Relaxed crystal structures

Ca2GaNbO6 (R3), no spin, relaxed in r2SCAN:
{"group": "R3", "cell": {"a": 5.479, "c": 13.346}, "sites": [["Ca", "3a", 0, 0, 0.275], ["Ca", "3a", 0, 0, 0.773], ["Nb", "3a", 0, 0, 0.0168], ["Ga", "3a", 0, 0, 0.5173], ["O", "9b", 0.0943, 0.3367, 0.0968], ["O", "9b", 0.6636, 0.907, 0.5964]]}

Ca2GaNbO6 (R3), relaxed in r2SCAN:
{"group": "R3", "cell": {"a": 5.479, "c": 13.346}, "sites": [["Ca", "3a", 0, 0, 0.275], ["Ca", "3a", 0, 0, 0.773], ["Nb", "3a", 0, 0, 0.0168], ["Ga", "3a", 0, 0, 0.5173], ["O", "9b", 0.0943, 0.3367, 0.0968], ["O", "9b", 0.6636, 0.907, 0.5964]]}

Ca2HfTiO6 (R3), no spin, relaxed in r2SCAN:
{"group": "R3", "cell": {"a": 5.532, "c": 13.752}, "sites": [["Ca", "3a", 0, 0, 0.282], ["Ca", "3a", 0, 0, 0.784], ["Ti", "3a", 0, 0, 0.0168], ["Hf", "3a", 0, 0, 0.5167], ["O", "9b", 0.0843, 0.3312, 0.0868], ["O", "9b", 0.6488, 0.9087, 0.5904]]}

Ca2HfTiO6 (R3), relaxed in r2SCAN:
{"group": "R3", "cell": {"a": 5.532, "c": 13.753}, "sites": [["Ca", "3a", 0, 0, 0.282], ["Ca", "3a", 0, 0, 0.7839], ["Ti", "3a", 0, 0, 0.0167], ["Hf", "3a", 0, 0, 0.5166], ["O", "9b", 0.0844, 0.3312, 0.0868], ["O", "9b", 0.6489, 0.9086, 0.5903]]}

Ca2ScNbO6 (R3), relaxed in LDA:
{"group": "R3", "cell": {"a": 5.49, "c": 13.738}, "sites": [["Ca", "3a", 0, 0, 0.284], ["Ca", "3a", 0, 0, 0.785], ["Nb", "3a", 0, 0, 0.0122], ["Sc", "3a", 0, 0, 0.5144], ["O", "9b", 0.0782, 0.3357, 0.0827], ["O", "9b", 0.6448, 0.916, 0.5856]]}

Ca2MgWO6 (R3), relaxed in LDA:
{"group": "R3", "cell": {"a": 5.419, "c": 13.259}, "sites": [["Ca", "3a", 0, 0, 0.281], ["Ca", "3a", 0, 0, 0.7816], ["W", "3a", 0, 0, 0.0156], ["Mg", "3a", 0, 0, 0.5175], ["O", "9b", 0.0831, 0.327, 0.0919], ["O", "9b", 0.646, 0.9073, 0.5948]]}

Ca3Zr2TiO9 (P3c1), relaxed in r2SCAN:
{"group": "P3c1", "cell": {"a": 5.578, "c": 14.056}, "sites": [["Ca", "2a", 0, 0, 0.283], ["Ca", "2b", "1/3", "2/3", 0.9451], ["Ca", "2c", "2/3", "1/3", 0.6061], ["Ti", "2a", 0, 0, 0.0084], ["Zr", "2b", "1/3", "2/3", 0.6721], ["Zr", "2c", "2/3", "1/3", 0.3428], ["O", "6d", 0.0807, 0.3313, 0.0741], ["O", "6d", 0.7542, 0.6857, 0.4146], ["O", "6d", 0.4107, 0.0136, 0.7433]]}

BaCaZr2O6 (R3), relaxed in LDA:
{"group": "R3", "cell": {"a": 5.725, "c": 14.29}, "sites": [["Ca", "3a", 0, 0, 0.286], ["Ba", "3a", 0, 0, 0.7603], ["Zr", "3a", 0, 0, 0.0061], ["Zr", "3a", 0, 0, 0.5105], ["O", "9b", 0.1272, 0.3471, 0.0807], ["O", "9b", 0.664, 0.926, 0.5855]]}

Ca3MgNb2O9 (P3c1), relaxed in r2SCAN:
{"group": "P3c1", "cell": {"a": 5.535, "c": 13.708}, "sites": [["Ca", "2a", 0, 0, 0.281], ["Ca", "2b", "1/3", "2/3", 0.9468], ["Ca", "2c", "2/3", "1/3", 0.6143], ["Mg", "2a", 0, 0, 0.0154], ["Nb", "2b", "1/3", "2/3", 0.6729], ["Nb", "2c", "2/3", "1/3", 0.3541], ["O", "6d", 0.089, 0.3505, 0.0923], ["O", "6d", 0.7499, 0.6663, 0.421], ["O", "6d", 0.4221, 0.0069, 0.7571]]}

Ca3Zr2TiO9 (P21/c), relaxed in r2SCAN:
{"group": "P2_1/c", "cell": {"a": 9.708, "b": 5.502, "c": 17.033, "beta": 125.69}, "sites": [["Ti", "2a", 0, 0, 0], ["Ti", "2d", 0.5, 0, 0.5], ["Zr", "4e", 0.0023, -0.0013, 0.3361], ["Zr", "4e", 0.4976, 0.0009, 0.1649], ["Ca", "4e", 0.2452, 0.4893, 0.0963], ["Ca", "4e", 0.2531, 0.4864, 0.4356], ["Ca", "4e", 0.2515, 0.4864, 0.7687], ["O", "4e", 0.2504, 0.6054, 0.2372], ["O", "4e", 0.2407, 0.5942, 0.5688], ["O", "4e", 0.259, 0.5962, 0.9097], ["O", "4e", 0.0501, 0.1936, 0.1124], ["O", "4e", 0.0491, 0.2106, 0.4519], ["O", "4e", 0.0573, 0.1989, 0.7845], ["O", "4e", 0.4431, 0.1982, 0.2478], ["O", "4e", 0.4479, 0.1939, 0.578], ["O", "4e", 0.4525, 0.2112, 0.9191]]}

Ca3Zr2TiO9 (Pnma), relaxed in r2SCAN:
{"group": "Pbnm", "cell": {"a": 5.505, "b": 5.671, "c": 23.7}, "sites": [["Ti", "4b", 0.5, 0, 0], ["Zr", "8d", 0.5051, 0.0094, 0.1651], ["Ca", "8d", 0.9922, 0.0523, 0.0761], ["Ca", "4c", 0.0186, 0.9584, 0.25], ["O", "8d", 0.0899, 0.4742, 0.0787], ["O", "4c", 0.8911, 0.5518, 0.25], ["O", "8d", 0.7154, 0.2858, 0.014], ["O", "8d", 0.6862, 0.3211, 0.1458], ["O", "8d", 0.3039, 0.7105, 0.184]]}
